Relaxed surfaces of MgMo6S8 (P1)

Miller indices refer to the conventional cell with roughly a = 6.5 Å, b = 6.5 Å, c = 6.5 Å, alpha = 93.6°, beta = 93.6°, gamma = 93.6°. A slab's termination, or an adsorbate's site, needn't be the most stable one. Unless it was free, the lattice is the bulk crystal's, which may come from another functional.

A (100) slab with C added as an adsorbate (CMg4Mo24S32), relaxed in RPBE with the first 40 atoms held:
61
Lattice="9.2132 0 0 -0.0733 9.5204 0 0 0 26.0299" pbc="T T F"
S 0.233 3.132 6.028
S 4.803 7.892 6.028
S 6.458 4.718 6.452
S 1.814 9.479 6.452
Mo 4.178 0.619 6.747
Mo 8.748 5.379 6.747
S 6.515 1.19 6.96
S 1.872 5.95 6.96
Mg 8.869 0.507 7.19
Mg 4.226 5.268 7.19
S 3.559 2.828 7.623
S 8.129 7.588 7.623
Mo 7.8 3.242 7.884
Mo 3.157 8.002 7.884
Mo 1.176 3.863 8.179
Mo 5.746 8.623 8.179
Mo 2.463 0.852 8.776
Mo 7.033 5.612 8.776
Mo 5.074 1.494 9.103
Mo 0.431 6.255 9.103
S 0.143 1.91 9.282
S 4.713 6.671 9.282
S 6.355 3.56 9.904
S 1.711 8.32 9.904
Mo 8.7 4.053 10.309
Mo 4.057 8.813 10.309
S 1.852 4.704 10.415
S 6.422 9.464 10.415
S 3.379 1.591 10.89
S 7.949 6.351 10.89
Mg 7.702 0.162 12.64
Mg 3.059 4.922 12.64
S 8.599 3.071 12.674
S 3.956 7.831 12.674
S 0.92 0.007 13.162
S 5.49 4.767 13.162
Mo 3.277 0.65 13.268
Mo 7.847 5.411 13.268
S 5.627 1.177 13.638
S 0.983 5.937 13.638
S 2.641 2.823 14.248
S 7.225 7.643 14.244
Mo 6.898 3.247 14.487
Mo 2.241 7.956 14.472
Mo 0.314 3.873 14.79
Mo 4.822 8.646 14.815
Mo 6.144 5.683 15.389
Mo 1.541 0.895 15.49
Mo 4.198 1.543 15.676
Mo 8.813 6.344 15.651
S 8.451 1.968 15.908
S 3.84 6.719 15.98
C 1.051 8.174 16.087
S 5.483 3.611 16.49
Mo 7.853 4.207 16.772
S 0.997 4.824 16.921
Mo 3.167 8.947 16.924
S 5.481 9.517 17.016
S 7.181 6.484 17.438
S 2.729 1.765 17.523
S 0.785 9.054 17.479
